Relaxed crystal structures

CsLiCdSe2 (I-4m2), relaxed in r2SCAN+rVV10:
{"group": "I-4m2", "cell": {"a": 4.369, "c": 14.623}, "sites": [["Cs", "2a", 0, 0, 0], ["Li", "2c", 0, 0.5, 0.25], ["Cd", "2d", 0, 0.5, 0.75], ["Se", "4e", 0, 0, 0.3536]]}

LiCdBS3 (Cc), relaxed in r2SCAN+rVV10:
{"group": "Cc", "cell": {"a": 6.337, "b": 10.948, "c": 7.113, "beta": 106.22}, "sites": [["Li", "4a", 0.038, 0.5786, 0.108], ["Cd", "4a", 0.0268, 0.2439, 0.0627], ["B", "4a", -0.0025, 0.9172, -0.0319], ["S", "4a", 0.707, 0.9282, -0.042], ["S", "4a", 0.1579, 0.0492, -0.0498], ["S", "4a", 0.1089, 0.7635, -0.0556]]}

LiCdAsS3 (Cc), relaxed in r2SCAN:
{"group": "Cc", "cell": {"a": 6.637, "b": 11.28, "c": 7.746, "beta": 115.07}, "sites": [["Li", "4a", 0.089, 0.5391, 0.18], ["Cd", "4a", 0.0651, 0.203, 0.1545], ["As", "4a", 0.0776, 0.8586, 0.1718], ["S", "4a", 0.7031, 0.8797, 0.0189], ["S", "4a", 0.1798, 0.0143, 0.0462], ["S", "4a", 0.1361, 0.7129, -0.0141]]}

LiCdPSe4 (I-4), relaxed in r2SCAN:
{"group": "I-4", "cell": {"a": 6.271, "c": 9.686}, "sites": [["P", "2a", 0, 0, 0], ["Cd", "2c", 0, 0.5, 0.25], ["Li", "2d", 0, 0.5, 0.75], ["Se", "8g", 0.2244, 0.2105, 0.112]]}

LiCdTaS4 (I-4), relaxed in r2SCAN:
{"group": "I-4", "cell": {"a": 5.848, "c": 10.554}, "sites": [["Ta", "2a", 0, 0, 0], ["Cd", "2c", 0, 0.5, 0.25], ["Li", "2d", 0, 0.5, 0.75], ["S", "8g", 0.2377, 0.2252, 0.1171]]}

LiCdBO3 (P-6), relaxed in r2SCAN+rVV10:
{"group": "P-6", "cell": {"a": 8.288, "c": 3.231}, "sites": [["B", "1a", 0, 0, 0], ["B", "1d", "1/3", "2/3", 0.5], ["B", "1f", "2/3", "1/3", 0.5], ["Cd", "3j", 0.3636, 0.3693, 0], ["Li", "3k", 0.2918, 0.0087, 0.5], ["O", "3j", 0.1891, 0.062, 0], ["O", "3k", 0.246, 0.4746, 0.5], ["O", "3k", 0.5823, 0.4405, 0.5]]}

LiCdPS3 (Cc), relaxed in r2SCAN:
{"group": "Cc", "cell": {"a": 6.474, "b": 11.114, "c": 7.683, "beta": 113.45}, "sites": [["Li", "4a", 0.089, 0.5408, 0.18], ["Cd", "4a", 0.0666, 0.2007, 0.1505], ["P", "4a", 0.0702, 0.86, 0.153], ["S", "4a", 0.7137, 0.8811, 0.0195], ["S", "4a", 0.176, 0.0082, 0.0359], ["S", "4a", 0.1323, 0.7182, -0.0143]]}

LiCdBSe3 (Cc), relaxed in r2SCAN:
{"group": "Cc", "cell": {"a": 6.682, "b": 11.572, "c": 7.598, "beta": 106.46}, "sites": [["Li", "4a", 0.038, 0.5792, 0.108], ["Cd", "4a", 0.0224, 0.2411, 0.0552], ["B", "4a", -0.0058, 0.9154, -0.0374], ["Se", "4a", 0.6989, 0.9263, -0.0449], ["Se", "4a", 0.1563, 0.05, -0.0569], ["Se", "4a", 0.106, 0.7597, -0.068]]}

LiCdBSe3 (P21), relaxed in r2SCAN+rVV10:
{"group": "P2_1", "cell": {"a": 5.563, "b": 5.544, "c": 9.467, "beta": 110.17}, "sites": [["Li", "2a", 0.248, 0.5, 0.4905], ["Cd", "2a", 0.5314, 0.4787, 0.1576], ["B", "2a", 0.0209, 0.0532, 0.2231], ["Se", "2a", 0.8221, 0.2289, 0.0399], ["Se", "2a", 0.3603, 0.1932, 0.3296], ["Se", "2a", 0.9158, 0.7846, 0.3215]]}

LiCdBSe3 (Cc), relaxed in r2SCAN+rVV10:
{"group": "Cc", "cell": {"a": 6.632, "b": 11.518, "c": 7.433, "beta": 105.79}, "sites": [["Li", "4a", 0.038, 0.5825, 0.108], ["Cd", "4a", 0.0325, 0.244, 0.0558], ["B", "4a", 0.0022, 0.9198, -0.0385], ["Se", "4a", 0.7056, 0.9312, -0.0447], ["Se", "4a", 0.162, 0.0546, -0.0711], ["Se", "4a", 0.1154, 0.7629, -0.0636]]}
